Relaxed structures: Nb6PtAl

One point defect at a time was put into Nb6PtAl: Nb-on-Al antisite; Nb vacancy; Pt-on-Nb antisite. The perfect cell has 32 atoms. Its lattice was held, and the atoms relaxed.

A neutral Nb-on-Al antisite in Nb6PtAl (Pm-3), 32-atom cell, relaxed in r2SCAN:
{"group": "Im-3", "cell": {"a": 10.353}, "sites": [["Al", "6b", 0, 0, 0.5], ["Nb", "2a", 0, 0, 0], ["Nb", "24g", 0, 0.1258, 0.2532], ["Nb", "24g", 0, 0.3749, 0.249], ["Pt", "8c", 0.25, 0.25, 0.25]]}

A neutral Nb-on-Al antisite in Nb6PtAl (Pm-3), 32-atom cell, relaxed in PBEsol:
{"group": "Im-3", "cell": {"a": 10.274}, "sites": [["Al", "6b", 0, 0, 0.5], ["Nb", "2a", 0, 0, 0], ["Nb", "24g", 0, 0.1261, 0.2529], ["Nb", "24g", 0, 0.3747, 0.2488], ["Pt", "8c", 0.25, 0.25, 0.25]]}

A neutral Nb vacancy in Nb6PtAl (Pm-3), 32-atom cell, relaxed in r2SCAN:
{"group": "Imm2", "cell": {"a": 10.353, "b": 10.353, "c": 10.353}, "sites": [["Al", "4c", 0.2471, 0.5, 0.2517], ["Al", "4c", 0.2479, 0, 0.2497], ["Nb", "2a", 0, 0, 0.1222], ["Nb", "2a", 0, 0, 0.3756], ["Nb", "2a", 0, 0, 0.624], ["Nb", "2a", 0, 0, 0.8753], ["Nb", "2b", 0, 0.5, 0.1249], ["Nb", "2b", 0, 0.5, 0.3931], ["Nb", "2b", 0, 0.5, 0.8642], ["Nb", "8e", 0.1236, 0.252, 0.2519], ["Nb", "8e", 0.1241, 0.249, 0.7469], ["Nb", "8e", 0.2446, 0.3763, 0.9991], ["Nb", "8e", 0.2482, 0.3727, 0.4993], ["Pt", "4d", 0, 0.2467, 0.5037], ["Pt", "4d", 0, 0.2478, 0.9989]]}

A neutral Nb vacancy in Nb6PtAl (Pm-3), 32-atom cell, relaxed in PBEsol:
{"group": "Imm2", "cell": {"a": 10.274, "b": 10.274, "c": 10.274}, "sites": [["Al", "4c", 0.2472, 0.5, 0.2513], ["Al", "4c", 0.2487, 0, 0.2494], ["Nb", "2a", 0, 0, 0.1226], ["Nb", "2a", 0, 0, 0.376], ["Nb", "2a", 0, 0, 0.624], ["Nb", "2a", 0, 0, 0.8755], ["Nb", "2b", 0, 0.5, 0.1246], ["Nb", "2b", 0, 0.5, 0.3933], ["Nb", "2b", 0, 0.5, 0.8653], ["Nb", "8e", 0.1234, 0.2516, 0.2516], ["Nb", "8e", 0.1239, 0.249, 0.7473], ["Nb", "8e", 0.2451, 0.3758, 0.9992], ["Nb", "8e", 0.2483, 0.3729, 0.4991], ["Pt", "4d", 0, 0.247, 0.5036], ["Pt", "4d", 0, 0.248, 0.9987]]}

A neutral Pt-on-Nb antisite in Nb6PtAl (Pm-3), 32-atom cell, relaxed in r2SCAN:
{"group": "Imm2", "cell": {"a": 10.353, "b": 10.353, "c": 10.353}, "sites": [["Al", "4c", 0.2478, 0, 0.7515], ["Al", "4c", 0.2495, 0.5, 0.7497], ["Nb", "2a", 0, 0, 0.1259], ["Nb", "2a", 0, 0, 0.3728], ["Nb", "2a", 0, 0, 0.8829], ["Nb", "2b", 0, 0.5, 0.1242], ["Nb", "2b", 0, 0.5, 0.3769], ["Nb", "2b", 0, 0.5, 0.6232], ["Nb", "2b", 0, 0.5, 0.8763], ["Nb", "8e", 0.1227, 0.2478, 0.7473], ["Nb", "8e", 0.1269, 0.2494, 0.2493], ["Nb", "8e", 0.2456, 0.1251, 0.4985], ["Nb", "8e", 0.246, 0.1265, 0.0002], ["Pt", "2a", 0, 0, 0.6305], ["Pt", "4d", 0, 0.2532, 0.4998], ["Pt", "4d", 0, 0.2544, 0.002]]}

A neutral Pt-on-Nb antisite in Nb6PtAl (Pm-3), 32-atom cell, relaxed in PBEsol:
{"group": "Imm2", "cell": {"a": 10.274, "b": 10.274, "c": 10.274}, "sites": [["Al", "4c", 0.2479, 0.5, 0.7513], ["Al", "4c", 0.2494, 0, 0.7496], ["Nb", "2a", 0, 0, 0.1242], ["Nb", "2a", 0, 0, 0.377], ["Nb", "2a", 0, 0, 0.623], ["Nb", "2a", 0, 0, 0.8765], ["Nb", "2b", 0, 0.5, 0.1257], ["Nb", "2b", 0, 0.5, 0.3729], ["Nb", "2b", 0, 0.5, 0.883], ["Nb", "8e", 0.1227, 0.2523, 0.7474], ["Nb", "8e", 0.1264, 0.2501, 0.2493], ["Nb", "8e", 0.246, 0.3749, 0.4987], ["Nb", "8e", 0.2465, 0.3733, 0.0002], ["Pt", "2b", 0, 0.5, 0.6301], ["Pt", "4d", 0, 0.246, 0.0017], ["Pt", "4d", 0, 0.2475, 0.4998]]}
